Relaxed structures from a DFT study of N on O's site in GeO2 (P3121)

They can include metastable forms and reference structures, such as a clean host or a free molecule. Learned potentials proposed many of the starting structures, and made any amorphous part.

A periodic cell (Ge42NO83, net moment 1 μB), relaxed in HSE06:
126
Lattice="-2.533 4.3873 -11.3955 12.6649 -4.3873 0 -10.1319 -8.7745 0" pbc="T T T"
Ge -3.706 -6.368 -11.393
O -9.369 -4.867 -10.863
O -4.316 -4.834 -10.852
O -6.833 -0.462 -10.859
O -1.756 -0.479 -10.853
O 3.307 -0.463 -10.853
N 8.456 -0.341 -10.895
O 0.769 -4.862 -10.848
O -3.775 1.282 -10.054
O -3.834 -7.462 -10.04
O 1.284 -7.493 -10.044
O -6.321 -3.078 -10.032
O -1.246 -3.101 -10.039
O 3.824 -3.089 -10.044
O 1.287 1.289 -10.043
Ge -10.349 -4.395 -9.502
Ge -5.3 -4.375 -9.488
Ge -0.22 -4.392 -9.494
Ge 4.847 -4.383 -9.499
Ge -2.75 -0.007 -9.502
Ge 2.316 -0.001 -9.496
Ge 7.343 0.029 -9.489
O 3.822 -5.676 -8.953
O -3.774 -1.299 -8.953
O 1.293 -1.296 -8.953
O -1.252 3.096 -8.951
O -6.327 -5.667 -8.943
O -1.245 -5.684 -8.947
O 6.307 -1.26 -8.938
O -9.353 -3.923 -8.154
O -1.8 -8.294 -8.122
O -4.302 -3.917 -8.135
O 0.771 -3.922 -8.14
O 5.84 -3.911 -8.149
O -1.764 0.465 -8.143
O 3.303 0.473 -8.141
Ge -6.225 -6.767 -7.595
Ge -1.161 -6.769 -7.586
Ge 3.915 -6.775 -7.604
Ge -3.688 -2.384 -7.593
Ge 1.379 -2.387 -7.597
Ge 6.432 -2.371 -7.601
Ge -1.159 1.999 -7.598
O -4.59 -7.001 -7.055
O 0.471 -7.034 -7.052
O -7.118 -2.627 -7.056
O 3.012 -2.628 -7.053
O 8.073 -2.6 -7.075
O 0.475 1.761 -7.056
O -2.057 -2.627 -7.045
O -7.125 -6.156 -6.233
O 3.009 -6.162 -6.248
O -2.057 -6.136 -6.232
O -4.59 -1.756 -6.24
O 0.479 -1.763 -6.242
O 5.544 -1.772 -6.227
O 10.606 -1.765 -6.242
Ge -8.759 -6.397 -5.695
Ge -3.692 -6.383 -5.696
Ge 1.378 -6.405 -5.703
Ge 6.442 -6.388 -5.698
Ge -1.152 -2.004 -5.693
Ge 3.908 -2.008 -5.693
Ge 8.969 -1.997 -5.707
O 3.296 -9.251 -5.151
O -1.764 -9.239 -5.152
O 0.76 -4.87 -5.175
O 5.828 -4.855 -5.157
O 3.3 -0.472 -5.153
O -4.301 -4.85 -5.15
O -1.756 -0.468 -5.145
O 8.869 -3.102 -4.363
O -8.852 -7.492 -4.343
O -3.783 -7.478 -4.344
O 1.292 -7.484 -4.338
O -6.316 -3.091 -4.342
O -1.235 -3.098 -4.339
O 3.812 -3.1 -4.339
Ge -2.759 -8.772 -3.8
Ge 2.312 -8.782 -3.792
Ge -5.293 -4.385 -3.796
Ge -0.214 -4.401 -3.81
Ge 4.844 -4.389 -3.797
Ge 9.901 -4.383 -3.805
Ge 2.309 -0.007 -3.797
O -6.317 -5.679 -3.251
O -1.245 -5.684 -3.254
O 3.823 -5.685 -3.252
O 8.879 -5.684 -3.265
O 1.292 -1.306 -3.25
O 6.344 -1.289 -3.258
O 1.283 -10.072 -3.247
O 0.803 -3.95 -2.469
O -6.831 -8.309 -2.445
O -1.771 -8.307 -2.442
O 3.312 -8.314 -2.443
O -4.302 -3.918 -2.439
O 5.842 -3.919 -2.448
O 10.866 -3.909 -2.433
Ge 1.358 -11.157 -1.883
Ge -6.225 -6.775 -1.899
Ge -1.156 -6.775 -1.898
Ge 3.918 -6.778 -1.899
Ge -3.688 -2.383 -1.907
Ge 1.408 -2.419 -1.914
Ge 6.443 -2.382 -1.904
O 2.995 -11.401 -1.354
O -4.592 -7.013 -1.354
O 0.476 -7.022 -1.355
O 5.556 -7.007 -1.359
O -2.05 -2.612 -1.37
O 3.047 -2.642 -1.378
O 8.078 -2.611 -1.365
O 0.457 -10.499 -0.543
O -7.129 -6.157 -0.544
O 3.015 -6.163 -0.542
O -2.058 -6.147 -0.545
O 8.091 -6.137 -0.543
O 0.521 -1.84 -0.537
O 5.553 -1.763 -0.539
Ge 3.903 -10.785 -0.001
Ge -3.691 -6.386 -0.001
Ge 1.38 -6.401 -0.001
Ge 6.453 -6.382 -0.002
Ge -1.131 -2.008 -0.014
Ge 3.917 -2.011 -0.006

A periodic cell (Ge42NO83, charge -1), relaxed in HSE06:
126
Lattice="-2.533 4.3873 -11.3955 12.6649 -4.3873 0 -10.1319 -8.7745 0" pbc="T T T"
Ge 1.393 -6.411 -11.39
Ge 3.907 -1.994 -11.389
O -9.283 -4.856 -10.852
O -6.83 -0.482 -10.851
O 8.395 -0.471 -10.876
O -4.267 -4.858 -10.83
O 0.778 -4.877 -10.846
O -1.763 -0.484 -10.834
O 3.3 -0.468 -10.839
O -3.762 -7.495 -10.056
O -1.266 -3.122 -10.058
O -3.766 1.31 -10.065
O 1.324 -7.502 -10.039
O -6.304 -3.103 -10.044
O 3.822 -3.102 -10.044
O 1.35 1.38 -9.968
Ge -10.294 -4.417 -9.527
Ge -5.282 -4.396 -9.492
Ge -0.223 -4.396 -9.505
Ge 4.846 -4.394 -9.498
Ge -2.76 0.016 -9.5
Ge 2.31 0.037 -9.49
Ge 7.401 -0.015 -9.525
O -1.241 -5.692 -8.951
O 1.279 -1.268 -8.956
O 6.371 -1.303 -8.975
O -1.22 3.095 -8.956
O -6.293 -5.68 -8.919
O 3.821 -5.684 -8.948
O -3.807 -1.262 -8.95
O -1.757 -8.319 -8.153
O 0.762 -3.906 -8.155
O -9.357 -3.927 -8.131
O -4.299 -3.899 -8.14
O 5.836 -3.918 -8.145
O 3.335 0.442 -8.129
O -1.778 0.478 -8.136
Ge -6.216 -6.791 -7.583
Ge -1.153 -6.787 -7.6
Ge 3.907 -6.78 -7.593
Ge -3.705 -2.359 -7.6
Ge 1.372 -2.369 -7.614
Ge 6.443 -2.379 -7.608
Ge -1.146 2.009 -7.603
O -2.063 -2.583 -7.081
O 3.007 -2.612 -7.082
O 8.072 -2.626 -7.056
O -4.581 -7.022 -7.036
O 0.476 -7.02 -7.048
O -7.123 -2.61 -7.043
O 0.47 1.739 -7.029
O 5.537 -1.741 -6.266
O 10.605 -1.746 -6.256
O -7.122 -6.169 -6.23
O -2.054 -6.161 -6.246
O 3.002 -6.149 -6.243
O 0.472 -1.766 -6.249
O -4.598 -1.748 -6.234
Ge -8.752 -6.416 -5.678
Ge -3.681 -6.396 -5.685
Ge 1.371 -6.385 -5.693
Ge 6.432 -6.369 -5.681
Ge -1.161 -2.001 -5.706
Ge 3.904 -1.996 -5.718
Ge 8.978 -2 -5.704
O 0.752 -4.858 -5.154
O 3.288 -0.474 -5.154
O -1.777 -9.25 -5.148
O 3.312 -9.259 -5.146
O -4.285 -4.858 -5.145
O 5.82 -4.849 -5.128
O -1.757 -0.466 -5.148
O -1.298 -3.128 -4.391
O 3.806 -3.118 -4.399
O 8.895 -3.095 -4.353
O -8.851 -7.504 -4.328
O -3.772 -7.483 -4.328
O 1.292 -7.489 -4.345
O -6.31 -3.098 -4.344
Ge -2.761 -8.788 -3.782
Ge 2.323 -8.776 -3.797
Ge -5.282 -4.386 -3.795
Ge -0.242 -4.378 -3.795
Ge 4.837 -4.353 -3.759
Ge 9.914 -4.386 -3.795
Ge 2.28 -0.056 -3.784
O -6.307 -5.68 -3.257
O -1.267 -5.698 -3.284
O 8.887 -5.677 -3.252
O 1.245 -1.334 -3.265
O 1.296 -10.066 -3.248
O 3.828 -5.676 -3.246
O 6.339 -1.29 -3.227
O -6.841 -8.309 -2.458
O 5.921 -3.925 -2.47
O -1.755 -8.313 -2.44
O 3.312 -8.3 -2.447
O -4.3 -3.911 -2.438
O 0.689 -3.919 -2.426
O 10.897 -3.912 -2.438
Ge 1.387 -11.16 -1.893
Ge -6.228 -6.788 -1.912
Ge -1.159 -6.766 -1.915
Ge 3.912 -6.762 -1.892
Ge -3.687 -2.378 -1.892
Ge 1.519 -2.448 -1.89
Ge 6.438 -2.379 -1.856
N 3.179 -2.761 -1.487
O 3.019 -11.404 -1.354
O -4.591 -7.017 -1.367
O 0.474 -7.003 -1.367
O 5.545 -7.009 -1.35
O -2.058 -2.626 -1.361
O 8.11 -2.601 -1.385
O -2.061 -6.153 -0.554
O -7.116 -6.145 -0.556
O 0.517 -1.767 -0.579
O 0.495 -10.532 -0.534
O 3.015 -6.194 -0.515
O 8.073 -6.143 -0.539
O -4.496 -10.562 -0.444
Ge 3.909 -2.05 -0.081
Ge -1.147 -10.778 -0.008
Ge -3.692 -6.403 -0.007
Ge 1.37 -6.396 -0.001
Ge -1.098 -1.998 -0.043

A periodic cell (Ge42NO83, net moment 1 μB), relaxed in DD-r2SCAN (33.9% exact exchange):
126
Lattice="-2.4979 4.3265 -11.2657 12.4895 -4.3265 0 -9.9916 -8.653 0" pbc="T T T"
Ge -3.648 -6.259 -11.263
N 8.329 -0.32 -10.775
O -9.247 -4.781 -10.746
O 0.75 -4.776 -10.732
O -4.268 -4.744 -10.735
O -1.739 -0.454 -10.737
O -6.747 -0.435 -10.744
O 3.254 -0.437 -10.738
O 1.257 -7.37 -9.921
O -3.791 -7.334 -9.917
O -6.245 -3.015 -9.909
O -1.239 -3.04 -9.916
O 3.762 -3.026 -9.924
O -3.732 1.28 -9.934
O 1.259 1.289 -9.922
Ge -10.221 -4.332 -9.393
Ge -5.244 -4.311 -9.379
Ge -0.233 -4.33 -9.385
Ge 4.764 -4.32 -9.392
Ge -2.727 -0.007 -9.394
Ge 2.268 0.001 -9.389
Ge 7.223 0.035 -9.379
O -1.239 -5.621 -8.852
O 3.759 -5.611 -8.858
O -3.731 -1.297 -8.859
O 1.266 -1.293 -8.858
O -1.244 3.039 -8.856
O -6.251 -5.601 -8.848
O 6.207 -1.254 -8.844
O -9.23 -3.884 -8.053
O -1.784 -8.194 -8.022
O -4.252 -3.878 -8.034
O 0.752 -3.884 -8.04
O 5.751 -3.87 -8.05
O -1.748 0.443 -8.044
O 3.249 0.451 -8.042
Ge -6.131 -6.685 -7.509
Ge -1.137 -6.688 -7.499
Ge 3.87 -6.693 -7.518
Ge -3.628 -2.364 -7.506
Ge 1.369 -2.368 -7.511
Ge 6.351 -2.348 -7.515
Ge -1.134 1.959 -7.512
O -4.507 -6.903 -6.982
O 0.484 -6.936 -6.978
O -6.999 -2.588 -6.983
O -2.008 -2.59 -6.972
O 2.991 -2.592 -6.98
O 7.98 -2.561 -7.003
O 0.488 1.737 -6.983
O -7.006 -6.068 -6.155
O 2.988 -6.074 -6.17
O -2.009 -6.048 -6.154
O -4.505 -1.728 -6.162
O 0.493 -1.737 -6.163
O 10.479 -1.739 -6.164
O 5.487 -1.743 -6.149
Ge -8.629 -6.293 -5.63
Ge -3.632 -6.278 -5.631
Ge 1.369 -6.301 -5.637
Ge 6.362 -6.283 -5.633
Ge -1.127 -1.96 -5.627
Ge 3.862 -1.963 -5.628
Ge 8.853 -1.952 -5.643
O -1.747 -9.091 -5.1
O 3.243 -9.104 -5.1
O -4.25 -4.763 -5.099
O 0.742 -4.783 -5.123
O 5.74 -4.768 -5.106
O -1.739 -0.443 -5.093
O 3.245 -0.447 -5.102
O -8.74 -7.371 -4.286
O -3.742 -7.356 -4.287
O 1.265 -7.363 -4.28
O -6.238 -3.03 -4.285
O -1.229 -3.038 -4.282
O 3.749 -3.039 -4.282
O 8.735 -3.041 -4.308
Ge -2.737 -8.648 -3.756
Ge -5.236 -4.323 -3.752
Ge -0.227 -4.339 -3.766
Ge 4.762 -4.326 -3.754
Ge 9.747 -4.321 -3.762
Ge 2.26 -0.006 -3.754
Ge 2.265 -8.659 -3.749
O 1.256 -9.947 -3.218
O -6.239 -5.615 -3.221
O -1.238 -5.622 -3.224
O 3.761 -5.62 -3.222
O 8.748 -5.621 -3.236
O 1.264 -1.304 -3.22
O 6.246 -1.286 -3.228
O -6.745 -8.21 -2.41
O -1.756 -8.208 -2.406
O 3.259 -8.214 -2.408
O -4.25 -3.88 -2.405
O 0.783 -3.912 -2.433
O 5.753 -3.88 -2.412
O 10.704 -3.869 -2.398
Ge 1.345 -11.014 -1.86
Ge -6.13 -6.694 -1.877
Ge -1.132 -6.695 -1.876
Ge 3.874 -6.698 -1.878
Ge -3.626 -2.364 -1.887
Ge 1.398 -2.4 -1.892
Ge 6.362 -2.361 -1.882
O 5.5 -6.908 -1.352
O -2 -2.578 -1.363
O 3.025 -2.606 -1.369
O 7.986 -2.573 -1.354
O 2.971 -11.244 -1.344
O -4.509 -6.916 -1.346
O 0.489 -6.925 -1.347
O -4.496 -10.388 -0.525
O 0.468 -10.343 -0.532
O -7.011 -6.069 -0.531
O -2.01 -6.059 -0.532
O 2.994 -6.076 -0.529
O 8.001 -6.048 -0.531
O 0.534 -1.812 -0.523
Ge 3.857 -10.62 -0.001
Ge -3.632 -6.28 -0.001
Ge 1.371 -6.298 -0.002
Ge 6.375 -6.276 -0.003
Ge -1.105 -1.967 -0.015
Ge 3.871 -1.967 -0.006

A periodic cell (Ge42NO83, charge -1), relaxed in DD-r2SCAN (33.9% exact exchange):
126
Lattice="-2.4979 4.3265 -11.2657 12.4895 -4.3265 0 -9.9916 -8.653 0" pbc="T T T"
Ge 1.38 -6.309 -11.259
Ge 3.857 -1.95 -11.259
O 8.273 -0.445 -10.761
O -9.165 -4.773 -10.743
O -4.218 -4.771 -10.711
O 0.757 -4.794 -10.727
O -6.747 -0.456 -10.733
O -1.749 -0.459 -10.717
O 3.24 -0.443 -10.723
O -3.721 -7.375 -9.935
O 1.295 -7.386 -9.918
O -1.264 -3.064 -9.936
O -6.231 -3.043 -9.922
O 3.755 -3.041 -9.923
O -3.723 1.312 -9.944
O 1.318 1.38 -9.846
Ge -10.165 -4.359 -9.421
Ge -5.229 -4.334 -9.382
Ge -0.241 -4.336 -9.397
Ge 4.758 -4.331 -9.389
Ge -2.741 0.018 -9.39
Ge 2.258 0.039 -9.381
Ge 7.283 -0.015 -9.419
O -1.238 -5.63 -8.856
O 3.754 -5.62 -8.853
O -3.769 -1.257 -8.854
O 1.244 -1.262 -8.862
O 6.272 -1.301 -8.884
O -1.212 3.033 -8.864
O -6.218 -5.617 -8.821
O -1.743 -8.222 -8.053
O 0.737 -3.866 -8.054
O -9.232 -3.891 -8.035
O -4.252 -3.858 -8.037
O 5.742 -3.878 -8.044
O 3.276 0.42 -8.029
O -1.766 0.456 -8.033
Ge -6.125 -6.711 -7.493
Ge -1.133 -6.708 -7.512
Ge 3.858 -6.7 -7.507
Ge 6.359 -2.358 -7.523
Ge -3.651 -2.337 -7.511
Ge 1.356 -2.347 -7.529
Ge -1.124 1.967 -7.516
O -4.501 -6.925 -6.961
O 0.485 -6.922 -6.973
O -7.008 -2.57 -6.969
O 2.98 -2.573 -7.012
O 7.976 -2.588 -6.983
O -2.021 -2.546 -7.004
O 0.481 1.711 -6.953
O 0.482 -10.37 -6.178
O -2.009 -6.075 -6.166
O 2.976 -6.066 -6.164
O -4.521 -1.717 -6.154
O 0.481 -1.737 -6.171
O 5.475 -1.71 -6.191
O -7.007 -6.085 -6.147
Ge 3.854 -1.952 -5.657
Ge -8.626 -6.316 -5.61
Ge -3.625 -6.292 -5.618
Ge 1.356 -6.281 -5.626
Ge 6.346 -6.262 -5.614
Ge -1.141 -1.955 -5.64
Ge 8.858 -1.955 -5.639
O -1.766 -9.103 -5.096
O 3.254 -9.115 -5.094
O -4.238 -4.772 -5.093
O 0.73 -4.771 -5.1
O 5.723 -4.761 -5.074
O -1.745 -0.438 -5.095
O 3.229 -0.449 -5.104
O -8.744 -7.387 -4.268
O -3.735 -7.362 -4.27
O 1.26 -7.369 -4.288
O -1.292 -3.063 -4.33
O 3.739 -3.055 -4.346
O -6.237 -3.036 -4.286
O 8.759 -3.031 -4.296
Ge 2.271 -8.654 -3.753
Ge -5.229 -4.322 -3.751
Ge -0.259 -4.314 -3.75
Ge 9.756 -4.322 -3.751
Ge -2.743 -8.665 -3.737
Ge 4.748 -4.287 -3.71
Ge 2.231 -0.056 -3.74
O -1.265 -5.631 -3.253
O 1.265 -9.943 -3.217
O -6.233 -5.614 -3.225
O 3.76 -5.609 -3.213
O 8.749 -5.612 -3.222
O 1.22 -1.338 -3.233
O 6.237 -1.287 -3.194
O -6.758 -8.208 -2.423
O -1.742 -8.212 -2.404
O 3.256 -8.201 -2.412
O -4.252 -3.871 -2.402
O 0.668 -3.884 -2.387
O 5.835 -3.89 -2.434
O 10.733 -3.874 -2.402
Ge 1.373 -11.018 -1.87
Ge -6.136 -6.706 -1.89
Ge -1.138 -6.683 -1.892
Ge 3.863 -6.682 -1.87
Ge -3.631 -2.355 -1.87
Ge 1.507 -2.434 -1.869
Ge 6.356 -2.36 -1.834
N 3.156 -2.735 -1.473
O -4.51 -6.918 -1.358
O 0.483 -6.905 -1.359
O -2.013 -2.587 -1.354
O 8.015 -2.563 -1.375
O 2.994 -11.247 -1.344
O 5.486 -6.911 -1.343
O 0.53 -1.742 -0.568
O 0.506 -10.382 -0.52
O -6.999 -6.059 -0.54
O -2.016 -6.064 -0.539
O 2.99 -6.112 -0.499
O 7.977 -6.053 -0.525
O -4.415 -10.41 -0.43
Ge 3.866 -2.009 -0.079
Ge -1.124 -10.611 -0.006
Ge -3.636 -6.298 -0.006
Ge 1.357 -6.293 -0.001
Ge -1.075 -1.954 -0.045

A periodic cell (Ge42NO83, net moment 1 μB), relaxed in r2SCAN:
126
Lattice="-2.4937 4.3191 -11.3492 12.4683 -4.3191 0 -9.9746 -8.6383 0" pbc="T T T"
Ge -3.636 -6.238 -11.348
N 8.328 -0.274 -10.874
O -9.228 -4.731 -10.848
O -4.259 -4.694 -10.836
O 0.752 -4.726 -10.835
O -6.735 -0.394 -10.848
O -1.734 -0.413 -10.841
O 3.25 -0.395 -10.841
O -3.819 -7.308 -9.973
O 1.218 -7.339 -9.97
O -6.272 -2.99 -9.959
O -1.273 -3.016 -9.966
O 3.719 -3.002 -9.973
O -3.763 1.298 -9.984
O 1.218 1.304 -9.972
Ge -10.214 -4.325 -9.462
Ge -0.242 -4.323 -9.455
Ge 4.746 -4.314 -9.461
Ge -2.733 -0.006 -9.465
Ge 2.253 0 -9.459
Ge 7.203 0.028 -9.456
Ge -5.247 -4.303 -9.447
O -3.763 -1.315 -8.95
O -6.279 -5.611 -8.937
O -1.273 -5.632 -8.945
O 3.714 -5.621 -8.948
O 1.226 -1.312 -8.949
O 6.158 -1.272 -8.932
O -1.28 3.014 -8.945
O -1.778 -8.224 -8.063
O -9.215 -3.919 -8.086
O -4.244 -3.913 -8.068
O 0.752 -3.919 -8.075
O 5.744 -3.907 -8.085
O -1.745 0.4 -8.079
O 3.242 0.408 -8.077
Ge -6.117 -6.683 -7.565
Ge -1.129 -6.687 -7.558
Ge 3.868 -6.69 -7.573
Ge -3.617 -2.368 -7.563
Ge 1.371 -2.373 -7.566
Ge 6.345 -2.354 -7.571
Ge -1.128 1.947 -7.567
O -4.466 -6.914 -7.059
O 0.519 -6.946 -7.055
O -6.952 -2.606 -7.059
O 3.021 -2.609 -7.057
O 8.001 -2.581 -7.077
O 0.522 1.712 -7.059
O -1.969 -2.606 -7.049
O 0.521 -10.352 -6.184
O -6.96 -6.036 -6.176
O -1.971 -6.02 -6.179
O 3.018 -6.04 -6.19
O -4.463 -1.702 -6.184
O 0.527 -1.712 -6.184
O 5.512 -1.72 -6.17
Ge -8.61 -6.273 -5.672
Ge -3.622 -6.26 -5.674
Ge 1.371 -6.281 -5.679
Ge 6.357 -6.264 -5.675
Ge 3.86 -1.952 -5.67
Ge -1.121 -1.948 -5.669
Ge 8.842 -1.941 -5.684
O -1.744 -9.034 -5.162
O 3.239 -9.046 -5.163
O -4.24 -4.714 -5.162
O 0.742 -4.734 -5.184
O 5.731 -4.719 -5.169
O -1.733 -0.399 -5.153
O 3.24 -0.405 -5.163
O -8.762 -7.338 -4.293
O -3.773 -7.324 -4.295
O 1.226 -7.331 -4.288
O -6.263 -3.006 -4.293
O -1.265 -3.014 -4.29
O 3.706 -3.016 -4.291
O 8.684 -3.015 -4.312
Ge -2.743 -8.633 -3.784
Ge 2.251 -8.644 -3.776
Ge -5.235 -4.316 -3.781
Ge -0.238 -4.331 -3.794
Ge 4.744 -4.319 -3.781
Ge 9.721 -4.312 -3.788
Ge 2.246 -0.006 -3.781
O 1.22 -9.952 -3.269
O -6.264 -5.625 -3.269
O -1.273 -5.632 -3.273
O 3.719 -5.631 -3.269
O 8.697 -5.63 -3.284
O 1.223 -1.319 -3.267
O 6.197 -1.302 -3.275
O -6.733 -8.237 -2.403
O -1.752 -8.235 -2.4
O 3.255 -8.242 -2.401
O -4.24 -3.914 -2.398
O 0.781 -3.946 -2.426
O 5.748 -3.915 -2.407
O 10.685 -3.903 -2.386
Ge 1.348 -11.001 -1.873
Ge -6.114 -6.691 -1.891
Ge -1.125 -6.692 -1.89
Ge 3.874 -6.695 -1.891
Ge -3.613 -2.368 -1.901
Ge 1.399 -2.403 -1.906
Ge 6.356 -2.365 -1.895
O 3.001 -11.245 -1.378
O -4.465 -6.926 -1.381
O 0.524 -6.935 -1.382
O 5.528 -6.918 -1.385
O -1.959 -2.595 -1.398
O 3.054 -2.621 -1.403
O 8.007 -2.588 -1.389
O -4.455 -10.35 -0.505
O 0.501 -10.293 -0.517
O -6.963 -6.037 -0.51
O -1.971 -6.025 -0.511
O 3.025 -6.044 -0.508
O 8.025 -6.015 -0.511
O 0.569 -1.789 -0.5
Ge 3.856 -10.593 -0.001
Ge -3.62 -6.261 -0.001
Ge 1.374 -6.279 -0.002
Ge 6.371 -6.257 -0.001
Ge 3.869 -1.956 -0.005
Ge -1.099 -1.95 -0.014

A periodic cell (Ge42NO83, charge -1), relaxed in r2SCAN:
126
Lattice="-2.4937 4.3191 -11.3492 12.4683 -4.3191 0 -9.9746 -8.6383 0" pbc="T T T"
Ge 1.382 -6.289 -11.342
Ge 3.854 -1.94 -11.343
O 8.256 -0.404 -10.864
O -9.148 -4.723 -10.845
O -4.205 -4.718 -10.813
O 0.757 -4.743 -10.831
O -6.734 -0.412 -10.837
O -1.743 -0.414 -10.822
O 3.233 -0.402 -10.829
O 1.254 -7.355 -9.967
O -3.753 -7.342 -9.983
O -6.255 -3.016 -9.971
O -1.297 -3.037 -9.982
O 3.71 -3.017 -9.971
O -3.754 1.328 -9.993
O 1.284 1.4 -9.894
Ge -10.16 -4.352 -9.492
Ge -5.228 -4.325 -9.452
Ge -0.251 -4.328 -9.466
Ge 4.74 -4.324 -9.458
Ge -2.745 0.017 -9.459
Ge 7.258 -0.015 -9.487
Ge 2.243 0.039 -9.45
O 6.221 -1.318 -8.97
O -1.249 3.008 -8.953
O -6.245 -5.625 -8.914
O -1.273 -5.641 -8.947
O 3.711 -5.632 -8.943
O -3.794 -1.278 -8.944
O 1.206 -1.28 -8.949
O -1.741 -8.25 -8.088
O -9.22 -3.926 -8.069
O -4.243 -3.894 -8.07
O 0.737 -3.904 -8.087
O 5.734 -3.913 -8.078
O -1.76 0.413 -8.069
O 3.273 0.38 -8.068
Ge -6.108 -6.705 -7.551
Ge -1.127 -6.704 -7.568
Ge 3.856 -6.698 -7.562
Ge 1.359 -2.354 -7.583
Ge 6.354 -2.364 -7.577
Ge -3.639 -2.342 -7.565
Ge -1.115 1.955 -7.571
O 0.519 -6.93 -7.051
O -1.982 -2.566 -7.077
O 3.011 -2.594 -7.087
O 8 -2.606 -7.059
O -4.457 -6.931 -7.042
O -6.962 -2.59 -7.046
O 0.517 1.686 -7.029
O 0.519 -10.332 -6.198
O -6.958 -6.05 -6.17
O -1.97 -6.04 -6.188
O 3.006 -6.034 -6.185
O -4.478 -1.692 -6.176
O 0.517 -1.714 -6.19
O 5.503 -1.689 -6.208
Ge -8.604 -6.295 -5.652
Ge -3.614 -6.271 -5.661
Ge 1.358 -6.26 -5.669
Ge 6.338 -6.241 -5.657
Ge -1.133 -1.943 -5.68
Ge 3.853 -1.942 -5.698
Ge 8.849 -1.943 -5.681
O 3.25 -9.058 -5.157
O -1.76 -9.045 -5.159
O -4.23 -4.722 -5.155
O 0.73 -4.72 -5.164
O -1.74 -0.395 -5.158
O 3.226 -0.407 -5.166
O 5.707 -4.711 -5.142
O 3.691 -3.03 -4.35
O -8.763 -7.353 -4.276
O -3.768 -7.332 -4.282
O 1.22 -7.335 -4.296
O -6.264 -3.009 -4.293
O -1.326 -3.036 -4.335
O 8.706 -3.006 -4.303
Ge -2.749 -8.651 -3.767
Ge 2.256 -8.639 -3.782
Ge -5.232 -4.313 -3.779
Ge -0.267 -4.306 -3.777
Ge 9.729 -4.314 -3.779
Ge 2.218 -0.057 -3.769
Ge 4.731 -4.278 -3.736
O 1.224 -9.945 -3.267
O -6.262 -5.622 -3.275
O -1.296 -5.641 -3.3
O 3.717 -5.617 -3.259
O 8.699 -5.622 -3.27
O 1.186 -1.355 -3.276
O 6.191 -1.306 -3.245
O -6.741 -8.237 -2.417
O -1.741 -8.237 -2.399
O 3.249 -8.228 -2.406
O -4.245 -3.906 -2.395
O 0.671 -3.92 -2.382
O 5.844 -3.93 -2.438
O 10.718 -3.909 -2.397
Ge 1.375 -11.008 -1.885
Ge -6.121 -6.702 -1.904
Ge -1.131 -6.68 -1.907
Ge 3.86 -6.68 -1.884
Ge -3.621 -2.36 -1.883
Ge 1.514 -2.44 -1.883
Ge 6.35 -2.365 -1.849
N 3.183 -2.758 -1.498
O 3.024 -11.247 -1.38
O -4.467 -6.926 -1.393
O 0.517 -6.919 -1.391
O 5.51 -6.923 -1.377
O -1.976 -2.607 -1.388
O 8.036 -2.577 -1.408
O 0.539 -10.343 -0.501
O 3.02 -6.083 -0.476
O -6.953 -6.027 -0.52
O -1.977 -6.031 -0.519
O 7.997 -6.021 -0.504
O 0.563 -1.718 -0.547
O -4.377 -10.375 -0.416
Ge 3.862 -1.999 -0.081
Ge -1.118 -10.584 -0.006
Ge -3.624 -6.277 -0.007
Ge 1.359 -6.274 0
Ge -1.068 -1.944 -0.043
